Relaxed point defects in CuHg2BSe4 (I-4)

Each is one defect in a periodic cell, named by the atoms that it adds and removes. Nearby atoms may have rearranged, and its site needn't be the most stable one. Unless it was free, the lattice is the bulk crystal's, which may come from another functional.

One Se vacancy (B6Cu6Hg12Se23, charge +2), loosely relaxed in r2SCAN:
47
Lattice="2.8876 -8.6627 -5.383 2.8876 8.6627 -5.383 8.6627 -2.8876 5.383" pbc="T T T"
Se 7.361 -1.077 -9.295
Hg 5.811 -2.817 -7.896
Se 7.57 1.36 -6.897
Se 3.916 -1.305 -6.755
Se 9.694 -1.221 -6.801
Se 3.878 4.501 -6.755
Hg 5.801 0.071 -5.484
Hg 5.744 -5.818 -5.378
Cu 2.895 -2.986 -5.351
Cu 8.731 -2.878 -5.389
Cu 2.886 2.814 -5.367
Se 7.053 -1.823 -4.006
Se 10.21 1.832 -3.954
Se 7.055 3.985 -3.976
Se 7.073 -7.611 -3.928
Se 4.531 -3.96 -3.933
Se 10.289 -3.98 -3.947
Se 12.856 -1.844 -3.899
Se 4.496 1.797 -3.887
Hg 8.922 -0.27 -3.047
B 5.476 3.277 -3.046
B 5.754 -8.621 -2.678
Hg 8.637 -5.752 -2.74
Hg 2.794 -5.671 -2.7
B 5.807 -2.869 -2.691
B 11.573 -2.904 -2.657
Hg 2.704 0.013 -2.615
B 11.511 2.875 -2.649
Se 4.753 -1.476 -1.569
Se 10.39 4.223 -1.554
Se 10.468 -7.354 -1.477
Se 6.83 -4.157 -1.454
Se 10.518 -1.653 -1.414
Se 0.988 1.596 -1.362
Se 4.787 4.121 -1.409
Cu 5.757 -5.775 -0.053
Hg 2.905 -2.734 -0.135
Hg 8.726 -8.676 0.004
Hg 8.73 -3.043 -0.032
Cu 11.482 5.668 0.017
Hg 9.092 3.015 0.319
Cu 5.558 -0.473 0.361
Se 7.531 -1.075 1.37
Se 9.963 -4.805 1.479
Se 10.064 1.002 1.564
Hg 5.674 -2.672 2.543
B 8.664 0.018 2.745

One Se vacancy (B6Cu6Hg12Se23, charge -2), loosely relaxed in r2SCAN:
47
Lattice="2.8876 -8.6627 -5.383 2.8876 8.6627 -5.383 8.6627 -2.8876 5.383" pbc="T T T"
Se 7.324 -1.154 -9.24
Hg 5.452 -2.865 -8.246
B 8.616 -0.064 -7.999
Se 9.737 -1.309 -6.764
Se 3.947 -1.161 -6.752
Se 7.618 1.298 -6.827
Se 4.006 4.534 -6.824
Hg 5.944 -5.908 -5.398
Cu 2.933 -2.923 -5.372
Hg 5.949 -0.14 -5.379
Cu 8.793 -2.92 -5.238
Se 10.658 -3.879 -4.086
Se 4.654 -3.932 -4.01
Se 4.535 1.863 -4.009
Se 7.089 4.006 -3.961
Se 12.958 -1.704 -3.938
Se 10.292 1.897 -3.863
Se 7.049 -7.722 -3.822
Se 7.227 -1.8 -3.821
B 5.486 3.304 -3.057
Hg 8.912 -5.657 -3.042
Hg 2.95 -5.641 -2.86
Hg 2.839 0.075 -2.775
B 5.919 -2.892 -2.701
B 11.651 -2.735 -2.706
Hg 8.749 5.658 -2.324
Hg 8.192 0.566 -2.231
Se 10.494 -1.429 -1.642
Se 10.556 -7.393 -1.451
Se 6.96 -4.23 -1.518
Se 4.84 -1.536 -1.523
Se 4.754 4.237 -1.497
Se 1.107 1.581 -1.357
Se 10.44 3.977 -1.273
Hg 8.841 -2.839 -0.214
Hg 2.947 -2.738 -0.119
Hg 6.992 1.915 -0.134
Hg 8.631 -8.523 0.019
Cu 5.866 -5.775 -0.027
Cu 11.498 -0.013 -0.032
Cu 11.531 5.674 -0.001
Cu 5.696 -0.441 0.379
Se 10.002 -4.686 1.442
Se 9.853 1.044 1.363
Se 7.514 -1.271 1.588
B 8.697 -5.687 2.736
B 8.761 -0.023 2.734

One Se vacancy (B6Cu6Hg12Se23, charge -1, atomic moments summing to 0.7 μB), loosely relaxed in r2SCAN:
47
Lattice="2.8876 -8.6627 -5.383 2.8876 8.6627 -5.383 8.6627 -2.8876 5.383" pbc="T T T"
Se 7.378 -1.1 -9.254
Hg 5.554 -2.868 -8.141
Se 7.647 1.347 -6.874
Se 9.754 -1.262 -6.803
Se 3.927 -1.203 -6.762
Se 3.964 4.512 -6.797
Hg 5.834 -5.808 -5.405
Hg 5.887 0.007 -5.449
Cu 2.903 -2.895 -5.348
Cu 8.773 -2.867 -5.285
Se 10.536 -3.951 -4.101
Se 4.594 -3.899 -3.97
Se 4.512 1.862 -3.951
Se 7.096 4 -3.954
Se 7.109 -7.617 -3.91
Se 7.148 -1.757 -3.904
Se 12.888 -1.773 -3.918
Se 10.277 1.912 -3.904
Hg 8.939 -5.744 -3.008
B 5.504 3.296 -3.039
Hg 2.893 -5.656 -2.815
B 5.801 -8.653 -2.662
B 5.885 -2.847 -2.691
B 11.574 -2.823 -2.699
Hg 2.84 0.027 -2.669
B 11.553 2.962 -2.616
Hg 8.46 0.289 -2.494
Hg 8.747 5.659 -2.338
Se 6.944 -4.191 -1.547
Se 4.835 -1.513 -1.481
Se 10.481 -1.532 -1.523
Se 4.777 4.217 -1.461
Se 10.543 -7.388 -1.421
Se 1.074 1.564 -1.339
Se 10.407 3.963 -1.25
Hg 7.4 1.809 -0.393
Cu 5.857 -5.723 -0.059
Hg 8.73 -2.892 -0.105
Hg 2.924 -2.757 -0.1
Hg 8.648 -8.575 0.046
Cu 11.478 -0.006 0.025
Cu 11.5 5.65 0.03
Cu 5.808 -0.269 0.278
Se 9.875 1.069 1.43
Se 9.968 -4.693 1.488
Se 7.478 -1.224 1.609
B 8.754 -0.018 2.76

One Hg vacancy (B6Cu6Hg11Se24, charge -2), relaxed in r2SCAN:
47
Lattice="2.8876 -8.6627 -5.383 2.8876 8.6627 -5.383 8.6627 -2.8876 5.383" pbc="T T T"
Cu 5.737 -0.014 -10.677
Hg 5.799 -2.825 -8.081
Se 7.567 1.378 -7.067
Se 3.953 4.399 -7.013
Se 3.919 -1.315 -6.787
Se 9.755 -1.249 -6.771
Hg 5.858 0.133 -5.586
Cu 8.618 2.804 -5.474
Hg 5.68 5.629 -5.54
Cu 8.645 -2.923 -5.398
Cu 2.938 -2.952 -5.301
Hg 5.632 -5.672 -5.232
Hg 11.724 -0.113 -5.2
Se 7.084 -7.61 -3.972
Se 7.04 -1.786 -3.995
Se 4.486 1.824 -3.972
Se 10.273 1.858 -3.997
Se 7.066 3.94 -3.965
Se 4.574 7.557 -3.979
Se 10.256 -3.969 -3.931
Se 4.394 -3.977 -3.731
Se 12.962 -1.817 -3.718
Hg 8.682 0.004 -2.841
B 5.813 -8.649 -2.661
Hg 8.62 -5.776 -2.723
B 11.573 -2.898 -2.69
B 5.77 -2.844 -2.723
Hg 2.903 0.018 -2.698
B 5.773 2.9 -2.705
B 11.542 2.895 -2.65
Hg 8.608 5.788 -2.626
Se 10.478 -1.602 -1.463
Se 6.845 1.597 -1.485
Se 10.483 -7.369 -1.427
Se 6.826 -4.135 -1.449
Se 4.722 -1.582 -1.439
Se 1.061 1.591 -1.42
Se 4.679 4.138 -1.445
Se 10.468 4.201 -1.438
Cu 11.568 0.044 -0.056
Hg 8.668 -2.885 -0.014
Cu 5.818 -0.012 -0.006
Hg 8.664 2.849 0.008
Se 9.944 -4.693 1.459
Se 7.386 -1.059 1.47
Se 9.975 1.059 1.475
B 8.67 0.01 2.736

One B vacancy (B5Cu6Hg12Se24, charge -3), loosely relaxed in r2SCAN:
47
Lattice="2.8876 -8.6627 -5.383 2.8876 8.6627 -5.383 8.6627 -2.8876 5.383" pbc="T T T"
Se 7.414 -1.053 -9.328
Hg 5.745 2.884 -7.933
Hg 5.842 -2.736 -7.712
Se 9.728 -1.295 -6.876
Se 3.859 -1.254 -6.832
Se 7.634 1.306 -6.811
Se 3.931 4.482 -6.755
Hg 5.859 -5.658 -5.458
Cu 8.571 -2.897 -5.444
Hg 11.477 -0.01 -5.389
Cu 2.893 8.61 -5.365
Hg 5.703 0.084 -5.285
Se 10.298 -3.932 -4.074
Se 7.078 -7.603 -3.983
Se 7.053 -1.809 -3.955
Se 4.449 -3.962 -3.898
Se 12.845 -1.825 -3.946
Se 4.433 1.826 -3.922
Se 10.248 1.806 -3.902
Se 7.114 3.962 -3.928
Hg 2.804 0.096 -2.991
Hg 8.706 -5.753 -2.9
B 11.513 -2.882 -2.759
B 5.798 -8.636 -2.692
B 5.765 -2.846 -2.697
B 11.536 2.859 -2.64
Hg 8.498 0.027 -2.477
Se 10.455 -7.383 -1.464
Se 6.868 -4.187 -1.539
Se 10.44 -1.588 -1.542
Se 4.712 -1.537 -1.515
Se 4.657 4.259 -1.519
Se 1.059 1.592 -1.371
Se 6.821 1.61 -1.365
Se 10.488 4.131 -1.422
Hg 8.668 -2.933 -0.062
Cu 11.535 -5.83 -0.001
Cu 5.805 -5.683 0.023
Hg 3.055 -2.914 0.033
Cu 11.508 -0.118 0.021
Cu 5.885 -0.049 0.002
Hg 8.713 2.65 0.002
Se 9.931 -4.755 1.459
Se 7.439 -1.101 1.486
Se 10.041 1.039 1.588
Hg 5.818 -2.97 2.385
B 8.712 -0.01 2.763

One B vacancy (B5Cu6Hg12Se24, charge -1, atomic moments summing to 1.6 μB), loosely relaxed in r2SCAN:
47
Lattice="2.8876 -8.6627 -5.383 2.8876 8.6627 -5.383 8.6627 -2.8876 5.383" pbc="T T T"
Se 7.4 -1.062 -9.333
Hg 5.743 2.902 -7.953
Hg 5.846 -2.8 -7.821
Se 9.741 -1.284 -6.87
Se 7.601 -4.364 -6.802
Se 3.894 -1.285 -6.844
Se 7.622 1.302 -6.805
Se 3.916 4.482 -6.747
Hg 5.82 -5.675 -5.471
Cu 8.602 -2.814 -5.36
Hg 11.528 -0.032 -5.402
Hg 5.655 0.107 -5.352
Cu 2.899 8.626 -5.376
Se 7.057 -7.59 -3.974
Se 10.294 -3.935 -4.032
Se 4.454 -3.976 -3.913
Se 7.009 -1.778 -3.949
Se 12.86 -1.818 -3.932
Se 4.427 1.825 -3.89
Se 10.262 1.799 -3.912
Se 7.13 3.948 -3.914
Hg 2.807 0.067 -2.983
Hg 8.695 -5.765 -2.847
B 5.784 -8.649 -2.691
B 5.761 -2.873 -2.698
B 11.542 -2.887 -2.747
Hg 8.585 0.031 -2.561
B 11.532 2.876 -2.644
Se 10.456 -7.367 -1.467
Se 6.868 -4.185 -1.517
Se 4.701 -1.566 -1.506
Se 10.455 -1.608 -1.519
Se 6.832 1.509 -1.366
Se 1.059 1.596 -1.409
Se 10.477 4.165 -1.434
Hg 8.682 -2.934 -0.064
Hg 8.682 2.725 -0.05
Cu 11.544 -5.822 0.002
Cu 5.819 -5.703 0.026
Cu 5.827 -0.086 0.036
Cu 11.509 -0.118 0.045
Hg 3.006 -2.928 0.052
Se 9.932 -4.76 1.45
Se 7.446 -1.088 1.466
Se 10.016 1.061 1.535
Hg 5.807 -2.937 2.425
B 8.705 0.018 2.742

One B vacancy (B5Cu6Hg12Se24, charge -2, atomic moments summing to 0.8 μB), loosely relaxed in r2SCAN:
47
Lattice="2.8876 -8.6627 -5.383 2.8876 8.6627 -5.383 8.6627 -2.8876 5.383" pbc="T T T"
Se 7.41 -1.064 -9.329
Hg 5.746 2.9 -7.933
Hg 5.848 -2.74 -7.746
Se 9.729 -1.303 -6.879
Se 3.872 -1.261 -6.827
Se 7.62 1.304 -6.805
Se 3.922 4.487 -6.745
Hg 5.857 -5.663 -5.468
Cu 2.883 -2.941 -5.372
Cu 8.597 -2.891 -5.41
Hg 11.497 -0.035 -5.406
Cu 2.895 8.608 -5.367
Hg 5.692 0.103 -5.309
Se 10.308 -3.936 -4.054
Se 7.061 -7.599 -3.96
Se 7.051 -1.793 -3.963
Se 4.458 -3.966 -3.903
Se 12.858 -1.822 -3.933
Se 4.415 1.818 -3.901
Se 10.247 1.805 -3.922
Se 7.13 3.951 -3.903
Hg 2.784 0.072 -2.983
Hg 8.704 -5.756 -2.873
B 11.529 -2.879 -2.75
B 5.783 -8.64 -2.683
B 5.772 -2.844 -2.709
Hg 8.542 0.047 -2.555
B 11.525 2.864 -2.647
Se 10.462 -7.371 -1.462
Se 6.866 -4.182 -1.537
Se 10.45 -1.587 -1.532
Se 4.696 -1.547 -1.522
Se 4.683 4.265 -1.484
Se 1.058 1.593 -1.38
Se 10.478 4.143 -1.427
Se 6.813 1.545 -1.347
Hg 8.672 -2.939 -0.079
Cu 5.798 -5.675 0.017
Hg 3.057 -2.924 0.041
Cu 5.83 -0.078 0.04
Cu 11.502 -0.109 0.037
Hg 8.695 2.681 -0.031
Se 9.924 -4.764 1.454
Se 7.453 -1.089 1.471
Se 10.031 1.058 1.57
Hg 5.83 -2.954 2.377
B 8.71 0.007 2.755

One interstitial Se atom (B6Cu6Hg12Se25, charge -2), loosely relaxed in r2SCAN:
49
Lattice="2.8876 -8.6627 -5.383 2.8876 8.6627 -5.383 8.6627 -2.8876 5.383" pbc="T T T"
Se 7.115 -1.225 -9.142
Hg 5.745 -3.187 -8.025
B 8.43 -0.152 -7.952
Se 3.935 -1.251 -6.867
Se 3.971 4.517 -6.877
Se 9.507 -1.458 -6.733
Se 7.54 1.219 -6.709
Cu 2.955 -2.845 -5.401
Hg 5.678 -0.054 -5.342
Cu 8.597 2.894 -5.337
Hg 5.889 -5.983 -5.174
Cu 14.317 -2.89 -5.233
Cu 8.607 -3.126 -5.15
Se 9.604 -6.662 -4.272
Se 10.679 -3.608 -4.114
Se 10.449 1.94 -4.139
Se 4.417 1.881 -4.043
Se 6.957 3.969 -4.008
Se 4.594 -3.872 -3.933
Se 7.054 -1.861 -3.913
Se 12.882 -1.577 -3.853
Se 6.871 -7.922 -3.748
Hg 8.979 -0.015 -3.131
Hg 8.415 -5.015 -2.858
Hg 3.064 -5.706 -2.829
B 5.786 2.777 -2.774
Hg 2.969 0.063 -2.675
B 5.763 -2.793 -2.605
B 11.645 -2.685 -2.638
Hg 8.535 5.678 -2.622
Se 6.887 1.247 -2.013
Se 10.511 4.154 -1.458
Se 4.714 -1.511 -1.363
Se 10.478 -1.475 -1.447
Se 4.774 3.965 -1.366
Se 6.738 -4.012 -1.271
Se 1.149 1.405 -1.318
Se 10.731 -7.577 -1.203
Hg 8.598 -8.737 -0.425
Hg 8.648 2.767 -0.393
Hg 2.776 -2.744 -0.018
Cu 5.944 0.094 0.005
Cu 11.512 0.123 -0.023
Hg 8.793 -2.798 0.103
Se 10.056 -4.693 1.46
Se 9.926 0.93 1.546
Se 7.376 -1.199 1.63
B 8.734 -5.743 2.66
B 8.767 -0.167 2.871

One interstitial Se atom (B6Cu6Hg12Se25, charge -1, atomic moments summing to 0.7 μB), relaxed in r2SCAN:
49
Lattice="2.8876 -8.6627 -5.383 2.8876 8.6627 -5.383 8.6627 -2.8876 5.383" pbc="T T T"
Cu 5.723 -0.057 -10.641
Se 7.171 -1.234 -9.151
Hg 5.726 -3.144 -8.03
B 8.467 -0.14 -7.96
Se 3.931 -1.246 -6.866
Se 3.969 4.493 -6.868
Se 9.563 -1.401 -6.722
Se 7.551 1.226 -6.719
Hg 5.667 -0.027 -5.354
Hg 5.683 5.845 -5.374
Cu 8.608 2.893 -5.35
Hg 5.854 -5.955 -5.192
Cu 8.601 -3.046 -5.196
Se 9.696 -6.74 -4.195
Se 10.65 -3.598 -4.113
Se 10.394 1.903 -4.085
Se 4.565 -3.871 -3.957
Se 4.418 1.869 -4.006
Se 6.987 3.949 -3.97
Se 7.038 -1.814 -3.912
Se 12.96 -1.619 -3.86
Se 6.889 -7.853 -3.747
Hg 8.406 -4.958 -2.986
Hg 8.939 -0.039 -3.017
Hg 3.07 -5.687 -2.766
B 11.652 -2.685 -2.652
Hg 2.921 0.057 -2.683
B 5.762 2.806 -2.731
B 5.739 -2.778 -2.621
Hg 8.525 5.736 -2.634
Se 6.844 1.289 -1.909
Se 10.523 4.168 -1.477
Se 10.612 -7.509 -1.393
Se 4.672 -1.526 -1.37
Se 10.496 -1.504 -1.432
Se 6.738 -4.036 -1.332
Se 1.12 1.445 -1.313
Se 4.761 3.996 -1.345
Hg 8.689 2.8 -0.359
Hg 8.659 -8.742 -0.226
Cu 11.6 -5.814 -0.095
Cu 5.865 0.111 0.02
Cu 11.524 0.094 -0.021
Hg 8.808 -2.894 0.073
Se 10.07 -4.751 1.448
Se 9.957 0.916 1.532
Se 7.404 -1.241 1.568
B 8.73 -5.766 2.67
B 8.755 -0.178 2.822

One interstitial Cu atom (B6Cu7Hg12Se24, charge +1), loosely relaxed in r2SCAN:
49
Lattice="2.8876 -8.6627 -5.383 2.8876 8.6627 -5.383 8.6627 -2.8876 5.383" pbc="T T T"
Se 7.434 -0.919 -9.446
Hg 6.524 -2.806 -7.953
Se 9.695 -1.247 -6.868
Se 7.592 1.367 -6.913
Se 3.887 4.507 -6.815
Se 3.855 -1.107 -6.714
Cu 8.642 -2.884 -5.483
Cu 14.284 -2.905 -5.366
Hg 5.942 0.048 -5.368
Cu 2.929 2.861 -5.37
Cu 8.614 2.903 -5.388
Hg 5.508 -5.873 -5.331
Hg 11.484 0.002 -5.346
Se 7.078 -7.554 -3.985
Se 4.432 -3.9 -3.974
Se 7.075 -1.852 -3.965
Se 10.22 1.857 -3.963
Se 10.246 -3.877 -3.945
Se 12.792 -1.776 -3.905
Se 4.494 1.785 -3.942
Se 7.006 3.933 -3.933
Hg 8.596 -5.681 -2.768
Hg 2.836 -0.02 -2.806
Hg 8.632 0.037 -2.762
B 5.809 -8.582 -2.721
Hg 2.812 -5.692 -2.73
B 5.753 -2.862 -2.709
B 5.788 2.832 -2.668
B 11.499 2.904 -2.68
Hg 8.598 5.725 -2.712
B 11.48 -2.786 -2.649
Cu 12.619 -5.962 -2.463
Se 10.403 -7.417 -1.526
Se 6.774 -4.159 -1.467
Se 4.683 -1.566 -1.511
Se 10.4 -1.501 -1.458
Se 0.95 1.492 -1.492
Se 6.855 1.547 -1.45
Se 10.418 4.152 -1.44
Se 4.742 3.958 -1.286
Cu 11.483 -5.827 -0.101
Hg 2.916 -2.913 -0.098
Hg 8.647 -2.921 -0.046
Cu 5.748 -0.032 -0.022
Hg 8.638 2.864 0.063
Se 9.904 -4.741 1.42
Se 7.274 -1.157 1.416
Se 9.895 0.934 1.481
B 8.553 -0.113 2.666

One interstitial Hg atom (B6Cu6Hg13Se24, charge +2), loosely relaxed in r2SCAN:
49
Lattice="2.8876 -8.6627 -5.383 2.8876 8.6627 -5.383 8.6627 -2.8876 5.383" pbc="T T T"
Hg 5.779 -2.981 -8.095
B 8.583 -0.151 -8.089
Se 9.687 -1.424 -6.89
Se 4.055 -1.206 -6.869
Se 7.539 1.201 -6.914
Se 3.979 4.498 -6.875
Hg 5.754 -5.821 -5.503
Cu 3.029 -2.907 -5.524
Cu 8.613 -2.935 -5.362
Cu 8.605 2.747 -5.446
Cu 2.917 2.919 -5.417
Hg 11.281 -0.145 -5.288
Hg 5.84 -0.017 -5.257
Se 10.465 -3.793 -4.092
Se 6.989 -7.808 -3.995
Se 4.594 -3.922 -3.953
Se 12.972 -1.733 -3.993
Se 4.52 1.873 -3.986
Se 10.286 1.871 -3.981
Se 4.442 7.457 -3.961
Se 7.138 -1.823 -3.869
Se 7.079 3.899 -3.948
Hg 2.95 -0.001 -2.91
Hg 2.924 -5.659 -2.776
B 11.711 -2.769 -2.743
Hg 8.66 0.091 -2.709
B 5.789 2.887 -2.671
Hg 10.159 -5.708 -2.583
B 5.761 -2.772 -2.647
Hg 7.273 -5.902 -2.441
Se 10.581 -1.504 -1.557
Se 4.661 -1.483 -1.494
Se 1.176 1.426 -1.519
Se 10.575 4.221 -1.54
Se 6.825 1.594 -1.417
Se 4.729 4.142 -1.428
Se 10.658 -7.735 -1.228
Se 6.699 -3.859 -1.155
Hg 8.821 2.811 -0.239
Hg 2.947 -2.936 -0.054
Hg 8.994 -2.841 -0.004
Cu 5.858 -0.063 0.029
Cu 0.058 -0.041 0.006
Se 10.061 -4.796 1.36
Se 7.471 -1.131 1.413
Se 9.974 1.019 1.448
Hg 5.8 -2.915 2.544
B 8.739 -5.76 2.653
B 8.78 -0.136 2.7

One interstitial B atom (B7Cu6Hg12Se24, charge +3), loosely relaxed in r2SCAN:
49
Lattice="2.8876 -8.6627 -5.383 2.8876 8.6627 -5.383 8.6627 -2.8876 5.383" pbc="T T T"
Cu 5.791 -0.055 -10.693
Hg 5.968 -2.454 -7.781
Se 7.563 1.337 -6.922
Se 3.898 -1.303 -6.77
Se 9.715 -1.174 -6.777
Se 3.8 4.513 -6.792
Cu 8.643 -2.83 -5.419
Hg 5.746 0.172 -5.413
Hg 5.802 -5.732 -5.254
Cu 2.918 -2.981 -5.348
Hg 11.6 0.018 -5.264
Se 6.959 3.865 -4.058
Se 7.004 -1.78 -4.019
Se 10.197 1.869 -3.963
Se 4.611 7.597 -4
Se 7.126 -7.564 -3.896
Se 4.504 -3.928 -3.881
Se 10.202 -3.92 -3.917
Se 12.872 -1.864 -3.91
Se 4.304 1.84 -3.918
B 5.331 3.3 -3.118
Hg 8.857 -0.226 -2.971
B 5.789 -8.605 -2.705
Hg 8.764 -5.828 -2.704
Hg 2.779 -5.675 -2.719
B 11.583 -2.9 -2.69
B 5.823 -2.841 -2.675
Hg 8.209 5.693 -2.611
Hg 2.778 -0.076 -2.516
Se 10.533 4.416 -1.658
Se 6.849 -4.179 -1.492
Se 10.522 -1.644 -1.456
Se 4.658 4.214 -1.502
Se 10.507 -7.447 -1.371
Se 4.796 -1.525 -1.441
Se 1.136 1.59 -1.28
Se 7.293 1.229 -1.12
Hg 2.883 -2.849 -0.255
Hg 8.643 3.395 -0.291
Hg 8.808 -3.173 -0.186
Cu 5.787 -5.798 -0.116
Cu 11.396 0.018 0.017
Cu 5.786 -0.147 0.249
B 8.088 0.353 0.413
Se 9.661 1.033 1.402
Se 10.017 -4.785 1.467
Se 7.542 -1.245 1.518
B 8.624 -5.749 2.665
B 8.72 -0.098 2.889

Se in place of one Cu atom (B6Cu5Hg12Se25, charge +3), loosely relaxed in r2SCAN:
48
Lattice="2.8876 -8.6627 -5.383 2.8876 8.6627 -5.383 8.6627 -2.8876 5.383" pbc="T T T"
Se 7.414 -1.219 -9.124
Hg 5.562 -3.079 -7.825
Se 3.936 -1.282 -6.784
Se 9.636 -1.26 -6.777
Se 7.585 1.35 -6.82
Se 3.913 4.492 -6.784
Cu 8.664 -2.94 -5.359
Hg 5.833 -0.022 -5.37
Hg 5.866 -5.766 -5.219
Se 4.512 -3.903 -3.968
Se 4.513 1.851 -3.983
Se 7.097 -7.639 -3.915
Se 10.274 -3.958 -3.947
Se 7.101 -1.828 -3.926
Se 10.282 1.836 -3.929
Se 7.085 3.941 -3.939
Se 12.758 -1.674 -3.739
Hg 3.086 -0.144 -2.954
Hg 8.646 0.027 -2.764
Hg 8.626 -5.725 -2.687
B 5.809 -2.871 -2.681
B 11.518 -2.924 -2.654
B 5.77 2.903 -2.68
B 5.78 -8.581 -2.645
Hg 3.001 -5.569 -2.52
Se 1.224 1.686 -1.651
Se 10.395 4.136 -1.594
Se 10.459 -7.373 -1.486
Se 10.482 -1.609 -1.476
Se 6.824 1.605 -1.471
Se 6.844 -4.159 -1.446
Se 4.743 -1.607 -1.449
Se 4.701 4.181 -1.447
Hg 8.662 -8.665 -0.087
Hg 2.947 -2.936 -0.085
Se 0.113 -0.011 -0.092
Cu 5.828 -5.777 -0.003
Cu 11.533 -5.822 -0.03
Hg 8.664 -2.887 -0.003
Cu 11.519 -0.059 -0.015
Cu 5.78 0.009 -0.042
Hg 8.577 2.82 0.085
Se 9.975 -4.731 1.412
Se 7.325 -1.089 1.41
Se 9.916 0.971 1.421
Hg 5.538 -2.711 2.477
B 8.736 -5.786 2.676
B 8.561 -0.007 2.66

Se in place of one Cu atom (B6Cu5Hg12Se25, charge +1), loosely relaxed in r2SCAN:
48
Lattice="2.8876 -8.6627 -5.383 2.8876 8.6627 -5.383 8.6627 -2.8876 5.383" pbc="T T T"
Se 7.322 -1.055 -9.047
Hg 5.484 -3.171 -7.907
Se 9.784 -1.398 -6.909
Se 3.984 4.401 -6.877
Se 3.895 -1.322 -6.799
Se 7.723 1.247 -6.656
Hg 5.747 -5.882 -5.469
Cu 8.66 -2.895 -5.394
Hg 5.716 -0.008 -5.364
Se 3.029 -8.001 -4.681
Se 10.254 -3.979 -3.981
Se 4.571 -3.923 -4.021
Se 7.089 -1.806 -3.951
Se 10.266 1.744 -4.008
Se 4.454 1.866 -3.991
Se 6.972 4.047 -3.991
Se 7.065 -7.607 -3.94
Se 12.627 -1.53 -3.392
Hg 2.96 -0.171 -2.93
Hg 8.681 -5.793 -2.786
B 11.568 2.771 -2.77
B 5.82 -2.877 -2.709
Hg 8.643 0.024 -2.746
B 5.748 2.934 -2.735
B 5.859 -8.624 -2.606
B 11.393 -2.956 -2.601
Hg 3.347 -5.554 -2.343
Se 1.18 1.583 -1.776
Se 10.507 -7.443 -1.521
Se 6.844 -4.204 -1.504
Se 4.73 -1.599 -1.473
Se 6.814 1.673 -1.492
Se 10.713 4.12 -1.514
Se 4.676 4.213 -1.479
Se 10.334 -1.691 -1.366
Hg 8.725 3.044 -0.235
Hg 8.689 -8.754 -0.121
Cu 11.558 -5.902 -0.064
Hg 2.739 -2.759 -0.101
Cu 5.777 0.039 -0.074
Cu 11.486 -0.023 -0.063
Cu 5.791 -5.647 0.097
Hg 8.532 -2.969 0.119
Se 9.945 -4.848 1.331
Se 9.825 1.066 1.255
Se 7.275 -1.071 1.398
Hg 5.946 -3.102 2.633
B 8.644 -0.012 2.557

Se in place of one Hg atom (B6Cu6Hg11Se25, charge +2), relaxed in r2SCAN:
48
Lattice="2.8876 -8.6627 -5.383 2.8876 8.6627 -5.383 8.6627 -2.8876 5.383" pbc="T T T"
Se 7.386 -1.05 -9.319
Hg 5.865 -2.928 -8.223
B 8.676 -0.017 -8.023
Se 7.612 1.363 -6.911
Se 9.723 -1.304 -6.787
Se 3.955 -1.248 -6.774
Se 3.913 4.525 -6.793
Hg 5.826 -5.822 -5.364
Cu 2.92 -2.89 -5.41
Cu 8.674 -2.938 -5.359
Se 5.633 0.112 -5.352
Cu 8.643 2.845 -5.413
Cu 2.898 8.65 -5.383
Se 4.502 -3.965 -3.973
Se 4.436 1.815 -3.967
Se 7.088 -7.643 -3.904
Se 10.317 -3.966 -3.887
Se 7.108 -1.9 -3.911
Se 12.863 -1.824 -3.916
Se 10.259 1.837 -3.944
Se 7.1 3.96 -3.938
Hg 2.763 -5.64 -2.8
Hg 8.691 -5.8 -2.735
B 5.761 -2.908 -2.689
Hg 8.696 0.028 -2.695
B 5.858 2.895 -2.697
B 11.537 2.904 -2.682
B 11.549 -2.807 -2.642
Hg 2.754 -0.117 -2.61
Se 10.518 -7.366 -1.451
Se 6.824 -4.216 -1.482
Se 4.705 -1.596 -1.479
Se 6.834 1.563 -1.465
Se 4.733 4.127 -1.484
Se 10.489 4.211 -1.465
Se 10.43 -1.593 -1.427
Se 1.084 1.604 -1.436
Hg 8.667 2.898 -0.075
Hg 8.671 -8.652 0.012
Hg 2.917 -2.897 0.007
Hg 8.575 -2.913 0.024
Cu 5.793 -0.041 -0.007
Cu 11.52 -0.023 -0.003
Se 9.923 -4.745 1.407
Se 9.967 1.088 1.445
Se 7.393 -1.034 1.459
Hg 5.779 -2.845 2.711
B 8.702 0.017 2.711

Se in place of one Hg atom (B6Cu6Hg11Se25, charge +1, atomic moments summing to 0.8 μB), relaxed in r2SCAN:
48
Lattice="2.8876 -8.6627 -5.383 2.8876 8.6627 -5.383 8.6627 -2.8876 5.383" pbc="T T T"
Se 7.413 -1.061 -9.328
Hg 5.864 -2.909 -8.179
Se 7.716 1.348 -6.943
Se 9.758 -1.317 -6.816
Se 3.94 -1.224 -6.751
Se 3.95 4.477 -6.808
Se 5.428 0.456 -5.688
Hg 5.794 -5.809 -5.363
Cu 2.926 -2.904 -5.365
Cu 8.707 2.828 -5.361
Cu 2.896 8.631 -5.362
Cu 8.684 -2.905 -5.317
Se 7.125 -7.65 -3.969
Se 7.027 -1.889 -3.982
Se 4.507 -3.971 -3.938
Se 10.28 -3.962 -3.88
Se 12.835 -1.839 -3.934
Se 10.263 1.778 -3.899
Se 7.081 3.917 -3.943
Se 4.337 1.859 -3.826
Hg 2.84 -5.748 -2.778
Hg 8.558 -0.066 -2.814
B 5.856 -8.679 -2.688
Hg 8.647 -5.808 -2.726
B 5.814 -2.919 -2.681
B 5.811 2.894 -2.664
B 11.554 2.866 -2.667
B 11.523 -2.823 -2.65
Hg 2.811 -0.124 -2.589
Se 10.433 -1.554 -1.453
Se 6.847 1.583 -1.464
Se 10.504 4.179 -1.458
Se 10.509 -7.345 -1.443
Se 6.848 -4.216 -1.447
Se 4.757 -1.616 -1.446
Se 1.058 1.6 -1.422
Se 4.738 4.163 -1.433
Hg 8.655 2.907 -0.054
Hg 8.683 -8.646 0
Hg 2.923 -2.919 -0.005
Hg 8.647 -2.905 0.014
Cu 5.847 -0.04 -0.015
Cu 11.492 0.015 0.007
Se 9.937 -4.757 1.439
Se 7.406 -1.056 1.472
Se 9.941 1.121 1.475
Hg 5.787 -2.896 2.696
B 8.685 0.024 2.727
